Relaxed structures from a DFT study of the 180° domain wall on (11-20) in wurtzite Al0.917Sc0.042Y0.042N

They can include metastable forms and reference structures, such as a clean host or a free molecule. Learned potentials proposed many of the starting structures, and made any amorphous part.

The alloy with the wall at one place (Al110N120Sc5Y5), relaxed in r2SCAN+rVV10:
240
Lattice="10.0292 0 -0.007 0 10.9139 0.0146 -0.0167 2.7595 23.7049" pbc="T T T"
N 5.499 10.06 0.605
Sc 7.568 10.251 0.721
N 7.88 3.022 0.802
Al 9.795 3.046 0.847
N 5.33 4.846 0.808
Al 7.272 4.804 0.791
N 7.911 8.271 0.801
Al 4.759 8.423 0.765
Al 9.787 8.381 0.821
N 2.798 8.477 0.824
Al 2.114 10.223 0.837
N 0.125 10.257 0.818
N 2.764 3.042 0.893
Al 4.703 3.084 0.916
N 0.318 4.826 0.85
Al 2.225 4.825 0.859
Y 4.839 0.269 2.319
N 7.885 5.764 2.278
N 5.327 7.543 2.325
Al 7.243 7.53 2.342
Al 9.744 0.304 2.448
N 0.276 2.113 2.409
Al 2.155 2.105 2.411
Al 7.31 2.168 2.41
N 5.442 2.354 2.439
Al 4.706 5.745 2.351
Al 9.769 5.745 2.371
N 2.808 5.754 2.386
N 0.36 7.546 2.394
Al 2.248 7.558 2.386
N 2.599 11.181 2.389
N 7.798 0.342 2.524
N 5.17 4.839 3.918
Al 4.764 8.389 3.934
N 7.871 8.449 3.904
Al 9.759 8.46 3.931
N 7.921 2.925 4.011
N 2.786 2.996 3.973
Al 9.786 3.01 3.996
Al 4.7 3.058 3.979
N 0.308 4.839 3.969
Al 2.237 4.835 3.963
Sc 7.251 4.848 3.994
N 2.837 8.465 3.964
N 0.293 10.276 3.998
Al 2.198 10.274 3.991
Al 7.286 10.258 4.06
N 5.396 10.142 4.217
N 5.443 7.368 5.32
N 5.334 2.14 5.506
Al 7.259 2.092 5.549
Al 4.697 5.691 5.484
Al 7.307 7.547 5.476
N 0.29 7.575 5.51
Al 2.18 7.568 5.525
N 2.826 11.2 5.548
Al 9.76 11.22 5.545
N 0.345 2.104 5.564
Al 2.24 2.106 5.558
N 2.782 5.754 5.552
Al 9.803 5.751 5.557
N 7.881 11.222 5.567
Al 4.754 11.265 5.586
N 7.947 5.81 5.673
N 5.392 4.78 6.978
N 7.761 8.529 7.044
N 2.843 3.027 7.116
Al 4.758 3.013 7.097
N 7.851 3.024 7.113
Al 9.762 3.014 7.113
N 0.318 4.819 7.122
Al 2.215 4.832 7.122
Al 7.287 4.838 7.12
N 2.636 8.491 7.103
Y 4.855 8.546 7.068
Al 9.736 8.494 7.067
N 0.279 10.317 7.124
Al 2.18 10.321 7.126
Al 7.302 10.405 7.142
N 5.437 10.629 7.187
N 0.263 7.547 8.631
N 0.34 2.125 8.685
Al 2.243 2.129 8.689
Al 7.241 2.149 8.682
N 5.327 2.211 8.735
Sc 4.829 5.705 8.747
N 7.805 5.734 8.735
Al 9.747 5.723 8.679
N 2.736 5.755 8.694
Al 2.16 7.562 8.666
Al 7.337 7.609 8.663
N 2.832 11.23 8.683
Al 9.761 11.246 8.678
Al 4.741 11.321 8.744
N 7.87 11.299 8.69
N 5.479 7.611 8.932
N 7.979 8.691 10.017
N 0.323 4.791 10.232
N 2.784 8.496 10.227
Al 9.819 8.545 10.151
N 0.361 10.34 10.228
Al 7.241 10.382 10.207
N 2.824 3.021 10.276
Al 4.726 3.018 10.342
N 7.857 2.972 10.257
Al 9.754 2.995 10.257
Al 7.269 4.748 10.312
Al 2.206 4.819 10.263
Al 4.697 8.53 10.348
Al 2.242 10.326 10.255
N 5.322 10.339 10.286
N 5.384 4.761 10.473
N 0.254 7.538 11.712
N 0.308 2.079 11.82
Al 2.235 2.077 11.813
Al 7.235 2.095 11.817
N 7.942 5.519 11.819
N 2.755 5.744 11.816
Al 9.824 5.691 11.781
Al 2.247 7.548 11.784
Y 7.421 7.589 11.799
N 2.815 11.214 11.815
Al 4.739 11.238 11.842
N 7.801 11.229 11.803
Al 9.726 11.213 11.753
N 5.311 2.086 11.85
Al 4.69 5.783 11.879
N 5.133 7.602 11.917
N 9.788 10.202 13.335
N 9.921 4.806 13.44
Al 0.373 8.457 13.365
N 2.339 3.015 13.465
N 7.321 3.03 13.469
Al 0.425 3.057 13.451
Al 5.406 3.065 13.469
Al 2.868 4.815 13.482
N 4.783 4.829 13.49
Al 7.989 4.76 13.491
N 2.299 8.487 13.451
Al 5.353 8.546 13.528
Al 2.908 10.28 13.471
N 4.815 10.323 13.491
Al 7.882 10.339 13.493
N 7.216 8.648 13.688
N 9.717 7.442 14.746
Al 2.948 2.136 15.02
N 4.841 2.135 15.014
Al 7.901 2.189 15.03
N 9.782 2.327 15.016
Al 0.403 5.73 14.969
Al 5.414 5.747 14.988
N 7.317 5.738 14.995
N 2.303 5.78 15.02
Al 2.955 7.569 14.996
N 4.841 7.553 15.021
Al 7.863 7.561 15.02
N 2.428 11.226 15.032
Al 5.43 11.248 15.012
Sc 0.348 11.296 14.987
N 7.351 11.294 15.035
N 4.814 4.843 16.526
Al 0.396 3.111 16.607
N 2.308 3.057 16.581
Al 5.414 3.056 16.564
N 7.322 3.074 16.596
Al 2.909 4.867 16.582
Al 7.921 4.878 16.593
N 9.835 4.924 16.603
Y 0.307 8.456 16.599
N 2.517 8.508 16.58
Al 5.437 8.469 16.575
Al 2.999 10.326 16.602
N 4.917 10.315 16.604
Al 7.842 10.371 16.638
N 7.412 8.478 16.654
N 9.7 10.513 16.707
Al 2.902 2.144 18.146
N 4.804 2.139 18.093
Al 7.926 2.164 18.144
Al 5.412 5.71 18.083
N 4.838 7.495 18.071
N 2.306 11.245 18.14
N 9.837 2.197 18.172
Al 0.403 5.733 18.229
N 2.297 5.777 18.15
N 7.322 5.75 18.171
Al 2.953 7.566 18.153
Al 0.396 11.308 18.209
Al 5.417 11.29 18.158
N 7.309 11.277 18.209
Al 7.903 7.555 18.264
N 9.774 7.456 18.431
N 4.733 4.748 19.523
N 2.304 3.016 19.738
Al 5.396 3.015 19.65
N 7.316 3.069 19.683
Al 2.87 4.828 19.694
Al 7.988 4.859 19.722
N 2.36 8.525 19.728
Sc 5.35 8.584 19.745
Al 2.877 10.387 19.736
Al 7.951 10.366 19.75
N 4.758 10.541 19.735
Al 0.414 3.033 19.754
N 9.897 4.821 19.777
Al 0.422 8.516 19.812
N 7.428 8.554 19.786
N 9.869 10.35 19.756
Al 7.916 13.086 21.233
Al 0.441 5.78 21.338
N 2.393 5.75 21.344
N 7.563 5.836 21.276
Al 8.028 7.632 21.32
Al 0.407 11.254 21.329
N 2.297 11.262 21.322
Al 5.402 11.31 21.329
N 7.322 11.271 21.325
N 9.815 13.047 21.297
Al 2.896 13.066 21.328
N 4.803 13.115 21.278
Y 5.35 5.694 21.396
Al 2.843 7.631 21.369
N 9.932 7.61 21.378
N 4.687 7.736 21.444
N 7.341 3.22 22.658
Al 5.449 3.013 22.838
Al 0.34 3.069 22.844
Al 8.029 4.919 22.827
N 7.327 8.509 22.83
N 4.786 10.341 22.829
Al 7.936 10.272 22.83
N 9.867 10.317 22.84
N 2.233 3.014 22.891
N 9.932 4.883 22.905
Al 0.407 8.548 22.91
N 2.298 8.549 22.916
Al 5.394 8.598 22.892
Al 2.871 10.323 22.856
Al 2.817 4.796 22.99
N 4.698 4.655 23.21

The alloy with the wall at one place (Al110N120Sc5Y5), relaxed in r2SCAN+rVV10:
240
Lattice="10.0292 0 -0.0024 0 10.9139 0.0151 -0.006 2.7604 23.7045" pbc="T T T"
N 0.401 10.19 0.702
N 7.842 2.95 0.848
N 2.831 3.02 0.801
Al 4.736 3.002 0.84
Al 9.766 3.045 0.79
N 0.321 4.792 0.757
Al 2.245 4.795 0.82
Al 9.838 8.445 0.754
N 2.895 8.475 0.791
Al 4.771 8.485 0.84
Al 2.292 10.252 0.784
N 5.328 10.262 0.844
Al 7.228 4.707 0.866
N 5.311 4.767 0.888
Al 7.247 10.298 0.908
N 7.945 8.598 1.096
N 0.464 7.396 2.123
Sc 9.807 0.355 2.335
Al 9.773 5.691 2.291
Al 2.302 7.506 2.301
N 2.81 0.303 2.35
Al 4.725 0.288 2.372
N 7.721 0.322 2.447
Al 2.259 2.147 2.366
N 5.308 2.09 2.379
Al 7.21 2.113 2.404
N 0.385 2.299 2.372
N 2.85 5.701 2.372
Al 4.733 5.71 2.373
N 7.85 5.747 2.357
N 5.297 7.526 2.358
Al 7.193 7.558 2.443
Al 4.737 3.021 3.925
N 7.85 3.037 3.943
Al 2.226 4.835 3.948
N 5.349 4.807 3.894
Al 7.256 4.84 3.943
N 2.754 8.446 3.949
Al 4.718 8.437 3.931
Y 9.821 8.427 3.929
N 2.832 3.025 3.953
Al 9.765 3.076 3.957
N 0.315 4.888 3.954
N 7.61 8.479 4.017
Al 2.307 10.335 3.979
N 5.236 10.28 3.964
Al 7.152 10.299 3.989
N 0.452 10.48 4.067
Al 4.735 5.67 5.445
N 5.298 7.456 5.434
Al 2.23 2.128 5.519
N 5.343 2.105 5.452
Al 7.25 2.114 5.493
N 0.323 2.165 5.534
N 2.824 5.708 5.533
N 7.859 5.751 5.506
N 7.851 11.222 5.509
Al 4.731 11.256 5.513
Al 9.754 5.706 5.573
Al 2.25 7.522 5.591
Al 7.19 7.53 5.55
N 2.84 11.234 5.562
Al 9.761 11.276 5.565
N 0.38 7.434 5.771
N 5.423 4.707 6.875
Al 4.751 2.981 7.012
Al 7.289 4.793 7.04
N 2.833 3.032 7.087
N 7.851 2.985 7.059
Al 9.742 3.001 7.106
N 0.255 4.795 7.137
Al 2.161 4.823 7.093
N 2.717 8.504 7.141
N 7.796 8.5 7.093
Sc 4.791 8.558 7.099
N 0.28 10.319 7.127
Al 2.193 10.325 7.11
Al 7.279 10.357 7.094
N 5.397 10.51 7.085
Al 9.738 8.483 7.161
Al 7.248 2.128 8.633
N 5.333 2.169 8.638
N 0.345 2.1 8.655
Al 2.235 2.122 8.651
Y 4.809 5.668 8.737
N 7.759 5.747 8.671
N 2.596 5.763 8.675
Al 9.716 5.755 8.691
N 0.233 7.581 8.739
Al 2.126 7.583 8.697
Al 7.306 7.604 8.707
N 2.83 11.231 8.675
N 7.848 11.23 8.687
Al 9.747 11.224 8.698
Al 4.74 11.275 8.671
N 5.455 7.71 8.795
N 7.931 3.072 10.087
Al 4.709 2.971 10.217
N 2.771 3.073 10.2
Al 9.828 3.051 10.182
Al 2.131 4.838 10.238
N 2.792 8.493 10.222
N 7.874 8.502 10.234
Al 4.722 8.551 10.243
Al 7.234 10.243 10.186
N 0.316 10.307 10.229
Al 2.239 10.284 10.211
N 5.316 10.291 10.163
Al 7.331 4.805 10.301
N 0.227 4.861 10.267
Al 9.766 8.534 10.264
N 5.443 4.631 10.551
N 4.742 1.899 11.69
Al 2.832 2.057 11.828
Al 5.393 11.126 11.826
N 0.013 2.131 11.853
Sc 7.936 2.071 11.861
Al 0.373 5.812 11.911
N 2.285 5.791 11.87
N 7.428 5.798 11.944
Al 2.906 7.556 11.88
N 4.83 7.591 11.853
Al 7.95 7.593 11.88
N 9.871 7.603 11.914
N 7.305 11.077 11.858
Al 0.437 11.213 11.888
N 2.327 11.177 11.88
Al 5.483 5.84 11.968
N 7.283 8.544 13.332
Y 5.283 3.047 13.446
Al 2.869 4.94 13.443
Al 0.454 8.505 13.446
N 2.357 8.492 13.44
Al 5.401 8.505 13.397
Al 2.924 10.306 13.43
N 4.816 10.304 13.403
Al 7.932 10.292 13.414
N 9.841 10.308 13.43
Al 0.473 3.045 13.454
N 2.447 3.041 13.457
Al 8.012 4.855 13.492
N 9.916 4.864 13.474
N 4.72 5.132 13.48
N 7.491 3.078 13.557
N 9.894 2.128 15.031
N 7.298 5.638 15.048
Al 5.404 5.806 15.047
Al 2.942 7.593 15.023
N 4.889 7.603 14.992
Sc 7.868 7.6 15.046
N 9.942 7.598 15.018
Al 5.417 11.14 14.998
Al 0.415 11.22 14.996
N 2.295 11.21 14.983
N 7.356 11.21 15.006
Al 2.887 2.087 15.104
Al 7.976 2.124 15.078
Al 0.441 5.784 15.051
N 2.328 5.789 15.05
N 4.77 1.969 15.307
N 4.721 10.154 16.394
Al 2.869 10.286 16.537
N 7.348 3.028 16.642
Al 0.417 3.073 16.593
N 2.295 3.08 16.595
Al 7.925 4.84 16.623
Al 2.918 4.873 16.602
N 4.827 4.883 16.581
N 9.836 4.876 16.6
Al 0.443 8.493 16.596
N 2.321 8.479 16.593
Al 5.393 8.463 16.576
Al 8.015 10.339 16.585
N 9.916 10.309 16.567
Al 5.419 3.099 16.665
N 7.292 8.603 16.756
N 4.771 7.518 18.064
Al 0.43 11.259 18.145
N 2.385 11.265 18.14
Y 5.38 11.3 18.122
N 7.606 11.274 18.124
Al 2.867 2.232 18.191
Al 8.015 2.179 18.194
N 9.913 2.179 18.171
Al 0.41 5.775 18.173
N 2.313 5.761 18.177
Al 5.415 5.764 18.163
N 7.338 5.807 18.17
Al 2.888 7.57 18.151
Al 7.961 7.618 18.214
N 9.869 7.594 18.161
N 4.727 2.451 18.254
Al 0.416 3.087 19.747
N 7.344 3.117 19.715
Al 7.939 4.896 19.73
N 9.844 4.892 19.743
Al 0.415 8.492 19.746
N 2.336 8.478 19.748
N 9.954 10.339 19.737
Al 8.042 10.359 19.69
N 2.301 3.092 19.776
Al 5.425 3.166 19.795
Al 2.917 4.894 19.76
N 4.83 4.953 19.79
Sc 5.378 8.45 19.806
N 7.487 8.53 19.806
Al 2.822 10.329 19.769
N 4.666 10.327 19.921
N 7.234 11.402 21.025
N 7.349 5.735 21.313
Al 0.414 5.767 21.333
N 2.301 5.771 21.334
Al 7.987 7.52 21.341
N 9.888 7.58 21.327
Al 0.437 11.272 21.323
N 2.334 11.286 21.343
Al 5.365 11.323 21.287
Al 2.921 13.096 21.318
N 4.816 13.12 21.339
Al 7.926 13.118 21.263
N 9.835 13.071 21.285
Al 5.44 5.755 21.388
Al 2.873 7.57 21.355
N 4.735 7.475 21.483
Al 0.435 3.068 22.821
N 9.901 10.329 22.819
N 7.351 3.027 22.887
N 2.357 3.094 22.853
Al 5.423 3.07 22.896
N 4.858 4.837 22.914
Al 7.923 4.822 22.879
N 9.845 4.841 22.871
Al 2.928 4.862 22.865
N 7.262 8.226 22.875
Al 5.359 8.416 22.93
Al 0.432 8.562 22.85
N 2.365 8.555 22.881
Al 2.952 10.329 22.853
N 4.99 10.319 22.898
Y 7.64 10.338 22.89

The alloy with the wall at one place (Al110N120Sc5Y5), relaxed in r2SCAN+rVV10:
240
Lattice="10.0292 0 0 0 10.9139 0 -0.0117 2.7931 23.7006" pbc="T T T"
N 0.403 10.189 0.703
N 2.834 3.018 0.803
Al 4.739 3.001 0.838
N 7.845 2.951 0.847
Al 9.77 3.044 0.794
N 0.325 4.791 0.757
Al 2.248 4.794 0.821
Al 9.841 8.445 0.758
N 2.897 8.474 0.793
Al 4.773 8.485 0.84
Al 2.294 10.251 0.785
N 5.33 10.262 0.843
Al 7.232 4.708 0.863
N 5.314 4.766 0.882
Al 7.25 10.299 0.908
N 7.948 8.599 1.095
N 0.467 7.396 2.125
Sc 9.811 0.352 2.341
Al 9.779 5.69 2.294
Al 2.306 7.504 2.304
N 2.812 0.3 2.353
Al 4.728 0.285 2.372
N 7.725 0.322 2.448
Al 2.263 2.144 2.367
N 5.312 2.087 2.374
Al 7.213 2.112 2.403
N 0.388 2.297 2.374
N 2.853 5.699 2.375
Al 4.736 5.709 2.365
N 7.857 5.748 2.351
N 5.302 7.524 2.355
Al 7.197 7.558 2.44
Al 4.744 3.017 3.92
N 7.855 3.038 3.943
N 5.356 4.805 3.879
Al 7.263 4.842 3.934
Al 4.726 8.433 3.931
Y 9.824 8.424 3.935
N 2.837 3.021 3.956
Al 9.771 3.074 3.962
Al 2.234 4.831 3.955
N 0.325 4.885 3.955
N 2.761 8.442 3.954
N 7.613 8.479 4.014
Al 2.311 10.33 3.983
N 5.24 10.275 3.963
Al 7.156 10.299 3.991
N 0.455 10.477 4.073
N 5.348 2.092 5.439
Al 4.743 5.666 5.429
N 5.307 7.451 5.435
Al 2.23 2.12 5.52
Al 7.254 2.111 5.49
N 0.326 2.164 5.54
N 2.834 5.702 5.543
N 7.881 5.755 5.492
Al 7.198 7.533 5.548
Al 4.733 11.249 5.51
N 7.853 11.222 5.513
Al 9.778 5.706 5.575
Al 2.256 7.514 5.593
N 2.841 11.224 5.568
Al 9.762 11.276 5.571
N 0.39 7.435 5.773
N 5.448 4.671 6.82
Al 4.739 2.97 6.992
Al 7.307 4.782 7.002
N 2.83 3.023 7.089
N 7.871 2.989 7.06
Al 9.757 3.005 7.121
N 0.29 4.798 7.144
Al 2.203 4.82 7.132
N 7.829 8.517 7.079
Sc 4.766 8.566 7.093
N 0.285 10.32 7.135
Al 2.185 10.317 7.124
Al 7.279 10.359 7.106
N 5.404 10.504 7.084
N 2.7 8.492 7.157
Al 9.757 8.485 7.171
Al 2.244 2.103 8.639
Al 7.221 2.116 8.591
N 5.296 2.15 8.589
N 7.744 5.756 8.623
Al 4.733 11.282 8.645
N 0.315 2.11 8.663
N 2.686 5.732 8.719
Y 4.975 5.67 8.69
Al 9.742 5.759 8.667
Al 2.149 7.528 8.691
N 0.205 7.563 8.74
Al 7.347 7.616 8.66
N 5.463 7.72 8.73
N 2.807 11.231 8.658
N 7.839 11.252 8.677
Al 9.76 11.254 8.679
N 7.275 3.126 10.175
N 4.833 10.261 10.244
N 2.322 3.041 10.286
Al 5.364 2.982 10.28
Al 0.436 3.07 10.297
N 9.813 4.84 10.332
Al 7.9 4.855 10.315
N 2.289 8.492 10.317
N 7.439 8.493 10.317
Al 5.505 8.551 10.344
Al 2.916 10.254 10.29
Al 7.951 10.27 10.306
N 9.863 10.313 10.322
Al 2.858 4.817 10.394
Al 0.37 8.517 10.361
N 4.749 4.689 10.632
N 4.749 1.916 11.638
Al 2.869 2.06 11.793
Sc 7.966 2.11 11.814
Al 2.914 7.591 11.848
N 4.823 7.619 11.827
Al 5.404 11.124 11.788
N 7.29 11.097 11.838
N 2.329 11.164 11.847
N 0.007 2.122 11.873
Al 0.388 5.781 11.875
N 2.267 5.798 11.883
Al 5.412 5.825 11.947
N 7.34 5.768 11.894
Al 7.95 7.586 11.863
N 9.843 7.584 11.908
Al 0.456 11.194 11.861
N 7.282 8.543 13.331
Y 5.256 3.046 13.444
N 2.358 8.492 13.441
Al 5.392 8.514 13.407
Al 2.922 10.31 13.431
N 4.821 10.323 13.397
Al 7.925 10.302 13.413
N 9.843 10.308 13.43
Al 0.479 3.041 13.466
N 2.463 3.037 13.456
N 7.477 3.062 13.534
Al 7.985 4.847 13.475
Al 2.865 4.947 13.468
N 9.901 4.862 13.465
N 4.716 5.143 13.509
Al 0.445 8.498 13.453
N 9.891 2.129 15.036
N 7.298 5.637 15.039
Al 0.427 5.782 15.045
Al 2.937 7.595 15.024
N 4.885 7.61 14.998
Sc 7.862 7.603 15.046
N 9.936 7.598 15.023
Al 5.416 11.145 14.996
Al 0.411 11.219 14.992
N 2.292 11.214 14.981
N 7.355 11.211 15.005
Al 2.886 2.088 15.107
Al 7.971 2.125 15.066
N 2.315 5.793 15.062
Al 5.405 5.813 15.059
N 4.769 1.974 15.31
N 4.718 10.16 16.394
Al 2.866 10.288 16.537
N 7.347 3.029 16.636
Al 0.414 3.074 16.595
N 2.293 3.083 16.597
Al 7.924 4.841 16.619
Al 2.915 4.876 16.608
N 4.824 4.888 16.589
N 9.832 4.876 16.603
Al 0.44 8.494 16.597
N 2.318 8.482 16.595
Al 5.39 8.469 16.58
Al 8.014 10.342 16.584
N 9.914 10.311 16.569
Al 5.418 3.104 16.665
N 7.289 8.606 16.757
N 4.769 7.522 18.066
Al 0.429 11.26 18.145
N 2.384 11.267 18.141
Y 5.379 11.304 18.122
N 7.605 11.277 18.123
Al 2.866 2.234 18.193
Al 8.014 2.182 18.19
N 9.912 2.181 18.174
Al 0.408 5.777 18.173
N 2.311 5.763 18.181
Al 5.413 5.768 18.167
N 7.337 5.809 18.167
Al 2.886 7.573 18.153
Al 7.96 7.62 18.214
N 9.867 7.595 18.164
N 4.726 2.454 18.254
Al 0.415 3.088 19.748
N 7.343 3.119 19.713
Al 7.939 4.897 19.728
N 9.843 4.893 19.745
Al 0.414 8.494 19.746
N 2.335 8.48 19.749
N 9.954 10.34 19.74
Al 8.042 10.361 19.688
N 2.301 3.093 19.777
Al 5.425 3.167 19.796
Al 2.916 4.895 19.762
N 4.83 4.955 19.792
Sc 5.378 8.453 19.807
N 7.487 8.531 19.805
Al 2.821 10.331 19.769
N 4.666 10.329 19.92
N 7.234 11.404 21.024
N 7.35 5.736 21.312
Al 0.414 5.768 21.333
N 2.301 5.772 21.336
Al 7.989 7.521 21.34
N 9.889 7.581 21.33
Al 0.438 11.273 21.323
N 2.335 11.287 21.344
Al 5.366 11.324 21.286
Al 2.922 13.097 21.319
N 4.816 13.121 21.339
Al 7.927 13.12 21.261
N 9.835 13.072 21.289
Al 5.441 5.756 21.388
Al 2.874 7.571 21.355
N 4.736 7.476 21.482
Al 0.436 3.068 22.823
N 9.903 10.329 22.822
N 7.352 3.028 22.886
N 2.358 3.093 22.854
Al 5.425 3.07 22.896
N 4.859 4.837 22.912
Al 7.926 4.823 22.878
N 9.847 4.841 22.874
Al 2.929 4.862 22.866
N 7.264 8.228 22.872
Al 5.361 8.417 22.927
Al 0.435 8.561 22.851
N 2.367 8.555 22.883
Al 2.953 10.329 22.854
N 4.99 10.32 22.896
Y 7.643 10.339 22.888

The alloy with the wall at one place (Al110N120Sc5Y5), relaxed in r2SCAN+rVV10:
240
Lattice="10.0292 0 0 0 10.9139 0 -0.0117 2.7931 23.7006" pbc="T T T"
N 0.408 10.189 0.707
N 2.839 3.02 0.806
Al 4.743 3.003 0.843
N 7.85 2.951 0.85
Al 9.774 3.045 0.797
N 0.329 4.792 0.76
Al 2.252 4.795 0.823
Al 9.844 8.445 0.761
N 2.902 8.476 0.795
Al 4.778 8.486 0.842
Al 2.299 10.252 0.789
N 5.335 10.263 0.848
Al 7.236 4.709 0.867
N 5.319 4.767 0.888
Al 7.255 10.299 0.911
N 7.952 8.599 1.098
N 0.471 7.396 2.127
Sc 9.816 0.353 2.344
Al 9.782 5.691 2.297
Al 2.31 7.506 2.304
N 2.82 0.303 2.354
Al 4.735 0.287 2.376
N 7.73 0.322 2.449
Al 2.268 2.146 2.37
N 5.318 2.089 2.38
Al 7.219 2.113 2.406
N 0.394 2.298 2.376
N 2.859 5.702 2.374
Al 4.742 5.71 2.372
N 7.86 5.747 2.357
N 5.307 7.526 2.359
Al 7.202 7.558 2.444
Al 4.748 3.02 3.925
N 7.862 3.037 3.943
Al 2.236 4.834 3.95
N 5.361 4.806 3.889
Al 7.267 4.84 3.942
Al 4.729 8.436 3.931
Y 9.832 8.425 3.938
N 2.843 3.024 3.958
Al 9.777 3.075 3.965
N 0.326 4.887 3.957
N 2.765 8.445 3.952
N 7.621 8.478 4.017
Al 2.318 10.334 3.982
N 5.247 10.279 3.967
Al 7.164 10.298 3.991
N 0.464 10.478 4.072
N 5.356 2.102 5.449
Al 4.748 5.669 5.438
N 5.31 7.454 5.433
Al 2.243 2.126 5.524
Al 7.263 2.112 5.491
N 0.338 2.163 5.54
N 2.837 5.706 5.533
N 7.873 5.752 5.503
Al 7.202 7.529 5.549
N 7.864 11.221 5.51
Al 4.745 11.256 5.515
Al 9.767 5.705 5.578
Al 2.262 7.519 5.592
N 2.853 11.233 5.565
Al 9.774 11.275 5.572
N 0.393 7.432 5.777
N 5.444 4.701 6.858
Al 4.763 2.98 7.007
Al 7.308 4.791 7.036
N 2.845 3.032 7.094
N 7.87 2.982 7.052
Al 9.761 2.995 7.119
N 0.266 4.791 7.14
Al 2.171 4.822 7.094
N 2.725 8.503 7.142
N 7.813 8.502 7.089
Sc 4.798 8.564 7.093
N 0.295 10.318 7.132
Al 2.208 10.326 7.114
Al 7.297 10.358 7.099
N 5.416 10.512 7.088
Al 9.754 8.48 7.171
Al 7.261 2.135 8.622
N 5.34 2.183 8.631
N 0.367 2.099 8.675
Al 2.267 2.119 8.663
Y 4.83 5.665 8.708
N 7.763 5.746 8.667
Al 9.734 5.746 8.697
N 2.611 5.757 8.67
N 0.238 7.579 8.749
Al 2.14 7.582 8.694
Al 7.315 7.606 8.692
N 2.854 11.225 8.675
N 7.858 11.228 8.694
Al 9.765 11.218 8.705
Al 4.772 11.274 8.672
N 5.458 7.715 8.782
N 7.952 3.106 10.067
Al 9.808 3.042 10.209
N 2.824 8.491 10.239
N 0.36 10.289 10.241
Al 2.247 10.302 10.228
N 5.34 10.29 10.209
Al 7.251 10.259 10.233
N 2.823 3.046 10.251
Al 4.756 2.966 10.259
Al 7.313 4.838 10.325
N 0.282 4.854 10.286
Al 2.162 4.851 10.263
Al 4.731 8.523 10.269
N 7.87 8.475 10.255
Al 9.749 8.499 10.308
N 5.441 4.685 10.588
N 5.373 1.924 11.616
Al 4.728 11.161 11.736
N 0.282 2.113 11.823
Al 2.235 2.095 11.793
Sc 7.458 2.07 11.758
N 2.76 5.785 11.776
Al 9.793 5.808 11.838
N 0.332 7.593 11.841
Al 2.245 7.582 11.793
N 5.299 7.587 11.786
Al 7.232 7.564 11.771
N 7.952 11.044 11.76
N 2.786 11.217 11.79
Al 9.841 11.172 11.805
Al 4.699 5.831 11.871
N 7.883 5.794 11.857
N 7.297 8.567 13.348
Al 5.394 8.534 13.426
N 4.828 10.32 13.413
Al 7.973 10.274 13.443
Al 0.42 3.048 13.494
N 2.432 3.035 13.477
Y 5.175 3.043 13.466
N 7.45 3.063 13.549
Al 7.983 4.822 13.506
Al 2.815 4.933 13.487
N 9.931 4.854 13.491
N 4.683 5.12 13.543
Al 0.469 8.515 13.491
N 2.392 8.501 13.46
Al 2.912 10.303 13.461
N 9.904 10.287 13.485
N 9.874 2.124 15.048
N 7.297 5.635 15.044
Al 2.957 7.594 15.025
N 4.894 7.603 14.999
Sc 7.869 7.597 15.03
N 9.938 7.594 15.027
Al 5.426 11.142 14.997
Al 0.424 11.223 15.013
N 2.296 11.218 14.997
N 7.36 11.207 15.002
Al 2.876 2.083 15.131
Al 7.952 2.123 15.065
Al 0.428 5.784 15.058
N 2.306 5.803 15.069
Al 5.411 5.808 15.053
N 4.76 1.958 15.34
N 4.727 10.15 16.395
Al 2.876 10.283 16.547
N 7.344 3.027 16.645
Al 0.405 3.076 16.606
N 2.285 3.087 16.608
Al 7.92 4.839 16.626
Al 2.916 4.879 16.613
N 4.824 4.889 16.592
N 9.828 4.877 16.612
Al 0.444 8.493 16.603
N 2.323 8.479 16.596
Al 5.403 8.462 16.582
Al 8.018 10.338 16.588
N 9.918 10.31 16.583
Al 5.417 3.105 16.677
N 7.301 8.598 16.751
N 4.774 7.521 18.069
N 2.389 11.268 18.145
Y 5.376 11.309 18.119
N 7.602 11.274 18.125
Al 2.866 2.237 18.202
Al 8.013 2.179 18.197
N 9.911 2.178 18.183
Al 0.41 5.776 18.18
N 2.313 5.764 18.186
Al 5.415 5.767 18.171
N 7.338 5.807 18.173
Al 2.891 7.574 18.156
Al 7.965 7.618 18.214
N 9.872 7.594 18.169
Al 0.433 11.259 18.154
N 4.724 2.459 18.266
N 7.345 3.119 19.719
Al 7.941 4.897 19.733
N 9.955 10.34 19.746
Al 8.043 10.361 19.691
Al 0.416 3.088 19.755
N 2.301 3.095 19.785
Al 5.427 3.169 19.804
Al 2.919 4.896 19.767
N 9.845 4.893 19.751
N 4.832 4.957 19.798
Al 0.418 8.494 19.751
N 2.339 8.481 19.752
Sc 5.382 8.454 19.809
N 7.491 8.53 19.806
Al 2.827 10.332 19.774
N 4.671 10.331 19.921
N 7.239 11.404 21.028
N 7.353 5.737 21.317
Al 0.418 5.769 21.338
N 2.305 5.774 21.34
Al 7.992 7.521 21.343
N 9.892 7.581 21.334
Al 0.441 11.273 21.328
N 2.338 11.288 21.347
Al 5.371 11.325 21.289
Al 2.925 13.098 21.324
N 4.819 13.121 21.346
Al 7.93 13.12 21.267
N 9.838 13.071 21.295
Al 5.445 5.758 21.393
Al 2.878 7.572 21.359
N 4.74 7.478 21.485
Al 0.44 3.068 22.827
N 9.907 10.329 22.826
N 7.356 3.029 22.89
N 2.362 3.095 22.859
Al 5.429 3.071 22.901
N 4.863 4.838 22.917
Al 7.93 4.824 22.882
N 9.851 4.841 22.878
Al 2.933 4.863 22.87
N 7.268 8.228 22.876
Al 5.366 8.418 22.932
Al 0.438 8.562 22.854
N 2.37 8.557 22.885
Al 2.958 10.33 22.857
N 4.995 10.32 22.899
Y 7.647 10.339 22.892
